Relaxed structures: C2/m Al2O3(100) on F-43m ZnTe(110)

5 cells of Al2O3(100) on 3 of ZnTe(110), with [011] along [001]; the film is strained by +0.6% and −4.1% in the plane and +2.0% along its normal. The learned potential PET-MAD placed the film on the substrate, for up to three pairs of terminations. DFT then relaxed up to 6 Å on each side of the interface, with the rest of the substrate held and the rest of the film rigid, and the same atoms of each slab alone.

The strained slab of C2/m Al2O3(100) alone (80 Al and 120 O atoms), relaxed in r2SCAN+rVV10:
200
Lattice="0 6.0853 0 -12.909 0 0 0 0 34.56" pbc="T T F"
O -0.954 0.755 6.581
O -7.212 1.018 6.554
O -3.535 1.972 6.581
O -9.793 2.236 6.554
O -6.117 3.19 6.581
O -12.375 3.453 6.554
O -8.699 4.406 6.581
O -2.048 4.669 6.554
O -11.281 5.624 6.581
O -4.63 5.887 6.554
Al -2.793 0.275 6.809
Al -5.375 1.492 6.809
Al -7.956 2.709 6.81
Al -10.538 3.926 6.81
Al -0.211 5.143 6.809
Al -10.539 0.896 7.444
Al -0.212 2.113 7.444
Al -2.794 3.33 7.444
Al -5.376 4.548 7.444
Al -7.958 5.764 7.444
O -9.242 0.304 8.481
O -11.823 1.521 8.481
O -1.496 2.738 8.481
O -4.078 3.956 8.481
O -6.66 5.173 8.481
O -2.794 0.245 8.632
O -5.376 1.463 8.632
O -7.958 2.679 8.632
O -10.539 3.897 8.632
O -0.212 5.114 8.632
Al -4.071 0.885 9.623
Al -6.652 2.102 9.623
Al -9.234 3.318 9.623
Al -11.816 4.536 9.623
Al -1.489 5.753 9.623
Al -9.286 0.22 10.379
O -0.76 1.003 10.445
Al -11.868 1.438 10.379
O -3.342 2.22 10.445
Al -1.54 2.655 10.379
O -5.924 3.437 10.446
Al -4.122 3.872 10.379
O -8.506 4.654 10.446
Al -6.704 5.089 10.379
O -11.088 5.872 10.445
O -7.381 0.799 10.574
O -9.963 2.015 10.574
O -12.545 3.233 10.574
O -2.218 4.45 10.574
O -4.8 5.667 10.574
O -9.204 0.365 12.345
O -11.786 1.582 12.345
O -1.459 2.799 12.345
O -4.04 4.016 12.345
O -6.622 5.233 12.345
O -2.901 0.173 12.492
Al -7.288 0.947 12.52
O -5.482 1.39 12.492
Al -9.87 2.165 12.52
O -8.064 2.607 12.492
Al -12.452 3.382 12.52
O -10.646 3.824 12.492
Al -2.125 4.599 12.52
O -0.319 5.041 12.492
Al -4.706 5.816 12.52
Al -12.502 0.289 13.342
Al -2.175 1.506 13.342
Al -4.756 2.723 13.342
Al -7.338 3.94 13.342
Al -9.92 5.157 13.342
O -0.866 0.936 14.348
O -3.448 2.153 14.348
O -6.029 3.37 14.348
O -8.611 4.587 14.348
O -11.193 5.805 14.348
O -7.34 0.825 14.392
O -9.922 2.042 14.392
O -12.504 3.259 14.392
O -2.177 4.476 14.392
O -4.758 5.693 14.392
Al -6.032 0.254 15.399
Al -8.614 1.471 15.399
Al -11.195 2.688 15.399
Al -0.868 3.905 15.399
Al -3.45 5.123 15.399
O -2.723 0.37 16.248
Al -0.917 0.812 16.22
O -5.304 1.587 16.248
Al -3.499 2.029 16.22
O -7.886 2.804 16.248
Al -6.081 3.246 16.22
O -10.468 4.021 16.248
Al -8.663 4.463 16.22
O -0.141 5.238 16.248
Al -11.245 5.68 16.22
O -9.329 0.178 16.396
O -11.911 1.395 16.396
O -1.584 2.613 16.396
O -4.165 3.83 16.396
O -6.747 5.047 16.396
O -0.824 0.954 18.163
O -3.405 2.171 18.163
O -5.987 3.388 18.163
O -8.569 4.605 18.163
O -11.151 5.822 18.163
Al -9.235 0.319 18.339
O -7.429 0.762 18.31
Al -11.817 1.536 18.339
O -10.011 1.979 18.31
Al -1.49 2.753 18.339
O -12.593 3.196 18.31
Al -4.071 3.97 18.339
O -2.266 4.413 18.31
Al -6.653 5.188 18.339
O -4.848 5.63 18.31
Al -4.121 0.878 19.16
Al -6.703 2.095 19.16
Al -9.285 3.312 19.16
Al -11.867 4.529 19.16
Al -1.54 5.746 19.16
O -9.287 0.197 20.21
O -2.813 0.308 20.167
O -11.869 1.414 20.21
O -5.394 1.525 20.167
O -1.542 2.631 20.21
O -7.976 2.742 20.167
O -4.123 3.848 20.21
O -10.558 3.959 20.167
O -6.705 5.065 20.21
O -0.231 5.176 20.167
Al -10.561 0.843 21.217
Al -0.233 2.06 21.217
Al -2.815 3.277 21.217
Al -5.397 4.494 21.217
Al -7.979 5.711 21.217
Al -2.864 0.184 22.039
Al -5.446 1.401 22.039
Al -8.028 2.618 22.039
Al -10.61 3.835 22.039
Al -0.282 5.052 22.039
O -7.251 0.959 22.066
O -9.833 2.176 22.066
O -12.415 3.393 22.066
O -2.088 4.61 22.066
O -4.669 5.827 22.066
O -0.949 0.767 22.214
O -3.53 1.984 22.214
O -6.112 3.201 22.214
O -8.694 4.418 22.214
O -11.276 5.635 22.214
O -2.775 0.329 23.975
O -5.357 1.546 23.975
O -7.939 2.763 23.975
O -10.52 3.98 23.975
O -0.193 5.197 23.975
O -9.395 0.126 24.097
O -11.977 1.343 24.097
O -1.65 2.561 24.097
O -4.231 3.778 24.097
O -6.813 4.995 24.097
Al -0.868 0.908 24.177
Al -3.45 2.125 24.177
Al -6.032 3.342 24.177
Al -8.614 4.559 24.177
Al -11.196 5.776 24.177
Al -6.085 0.244 24.926
Al -8.667 1.461 24.926
Al -11.249 2.678 24.926
Al -0.922 3.895 24.926
Al -3.503 5.112 24.926
O -7.362 0.883 25.918
O -9.943 2.1 25.918
O -12.525 3.317 25.918
O -2.198 4.534 25.918
O -4.78 5.752 25.918
O -0.915 0.823 26.071
O -3.497 2.04 26.071
O -6.079 3.257 26.071
O -8.661 4.475 26.071
O -11.242 5.692 26.071
Al -12.526 0.231 27.112
Al -2.199 1.448 27.112
Al -4.781 2.665 27.112
Al -7.363 3.882 27.112
Al -9.945 5.099 27.112
Al -7.362 0.852 27.741
Al -9.944 2.07 27.741
Al -12.526 3.287 27.741
Al -2.199 4.504 27.741
Al -4.781 5.721 27.741
O -2.948 0.108 28.001
O -9.198 0.373 27.973
O -5.53 1.325 28.001
O -11.78 1.59 27.973
O -8.112 2.542 28.001
O -1.452 2.807 27.973
O -10.694 3.759 28.001
O -4.034 4.024 27.973
O -0.367 4.976 28.001
O -6.616 5.241 27.973
